Relaxed crystal structures

Pb16PtZr12Ti3O48 (P1), relaxed in r2SCAN:
{"group": "P1", "cell": {"a": 10.16, "b": 12.961, "c": 10.274, "alpha": 105, "beta": 69.47, "gamma": 75.35}, "sites": [["Pb", "1a", 0.002, 0, 0.9999], ["Pb", "1a", 0.7737, 0.497, 0.2435], ["Pb", "1a", 0.8787, 0.7458, 0.1209], ["Pb", "1a", 0.1275, 0.2488, 0.8723], ["Pb", "1a", 0.5019, -0.0051, 0.499], ["Pb", "1a", 0.2935, 0.4937, 0.7239], ["Pb", "1a", 0.3984, 0.7389, 0.6165], ["Pb", "1a", 0.6413, 0.2563, 0.3731], ["Pb", "1a", 0.2572, -0.0025, 0.2517], ["Pb", "1a", 0.0155, 0.497, 0.4993], ["Pb", "1a", 0.1476, 0.7152, 0.3464], ["Pb", "1a", 0.3675, 0.2742, 0.1324], ["Pb", "1a", 0.7635, -0.0085, 0.7478], ["Pb", "1a", 0.493, 0.4972, 1.0006], ["Pb", "1a", 0.6517, 0.7358, 0.8653], ["Pb", "1a", 0.8874, 0.2612, 0.6288], ["Zr", "1a", 0.3922, -0.0022, 0.8419], ["Zr", "1a", 0.7695, 0.7434, 0.4628], ["Zr", "1a", 0.0155, 0.2515, 0.2165], ["Zr", "1a", 0.8924, -0.003, 0.3408], ["Zr", "1a", 0.269, 0.746, 0.9628], ["Zr", "1a", 0.5184, 0.2477, 0.7133], ["Zr", "1a", 0.6371, -0.0001, 0.0918], ["Zr", "1a", 0.022, 0.7427, 0.7118], ["Zr", "1a", 0.2682, 0.2507, 0.466], ["Zr", "1a", 0.139, -0.0053, 0.5898], ["Zr", "1a", 0.5159, 0.7418, 0.2118], ["Zr", "1a", 0.7621, 0.2524, 0.9664], ["Pt", "1a", 0.1374, 0.4977, 0.0702], ["Ti", "1a", 0.6509, 0.4981, 0.5948], ["Ti", "1a", 0.4009, 0.4968, 0.3467], ["Ti", "1a", 0.9002, 0.4968, 0.8476], ["O", "1a", 0.5273, 0.0074, 0.9444], ["O", "1a", 0.2578, 0.5069, 0.186], ["O", "1a", 0.9126, 0.7291, 0.5577], ["O", "1a", 0.1499, 0.2471, 0.3215], ["O", "1a", 0.0906, 0.8859, 0.1324], ["O", "1a", 0.4442, 0.1226, 0.7505], ["O", "1a", 0.9446, 0.6135, 0.2485], ["O", "1a", 0.0855, 0.3706, 0.1258], ["O", "1a", 0.8452, 0.8585, 0.3686], ["O", "1a", 0.1901, 0.1242, 0.0051], ["O", "1a", 0.1917, 0.6223, 0.0111], ["O", "1a", 0.3295, 0.3859, 0.8872], ["O", "1a", 0.0253, 0.0123, 0.4464], ["O", "1a", 0.7622, 0.5036, 0.695], ["O", "1a", 0.4156, 0.7275, 0.0564], ["O", "1a", 0.6538, 0.248, 0.8186], ["O", "1a", 0.5864, 0.8804, 0.6303], ["O", "1a", 0.9384, 0.1266, 0.2531], ["O", "1a", 0.4523, 0.612, 0.7446], ["O", "1a", 0.5855, 0.3748, 0.6249], ["O", "1a", 0.3522, 0.8554, 0.8658], ["O", "1a", 0.6935, 0.1275, 0.5043], ["O", "1a", 0.6861, 0.6191, 0.5105], ["O", "1a", 0.8166, 0.3848, 0.39], ["O", "1a", 0.7882, -0.0162, 0.1818], ["O", "1a", 0.5114, 0.4904, 0.4451], ["O", "1a", 0.1547, 0.747, 0.8181], ["O", "1a", 0.3961, 0.2682, 0.5759], ["O", "1a", 0.3207, 0.8712, 0.3762], ["O", "1a", 0.734, 0.107, 0.9893], ["O", "1a", 0.213, 0.6225, 0.4976], ["O", "1a", 0.311, 0.3855, 0.3821], ["O", "1a", 0.0611, 0.8756, 0.6406], ["O", "1a", 0.4593, 0.1412, 0.2581], ["O", "1a", 0.4535, 0.6082, 0.2529], ["O", "1a", 0.5558, 0.3744, 0.1413], ["O", "1a", 0.2864, -0.0134, 0.6836], ["O", "1a", 0.0188, 0.4889, 0.9442], ["O", "1a", 0.6499, 0.7486, 0.3191], ["O", "1a", 0.8943, 0.2638, 0.0743], ["O", "1a", 0.8179, 0.8662, 0.8759], ["O", "1a", 0.2285, 0.1112, 0.4947], ["O", "1a", 0.7219, 0.6254, 1.0006], ["O", "1a", 0.8229, 0.3821, 0.8815], ["O", "1a", 0.5709, 0.8697, 0.1299], ["O", "1a", 0.9628, 0.1417, 0.7587], ["O", "1a", 0.9597, 0.6077, 0.7507], ["O", "1a", 0.0609, 0.3751, 0.6397]]}
